Relaxed crystal structures

YHfZr2N4 (Cmmm), relaxed in r2SCAN:
{"group": "Cmmm", "cell": {"a": 9.277, "b": 6.572, "c": 3.268}, "sites": [["Y", "2a", 0, 0, 0], ["Hf", "2b", 0.5, 0, 0], ["Zr", "4f", 0.25, 0.25, 0.5], ["N", "4g", 0.258, 0, 0], ["N", "4j", 0, 0.2662, 0.5]]}
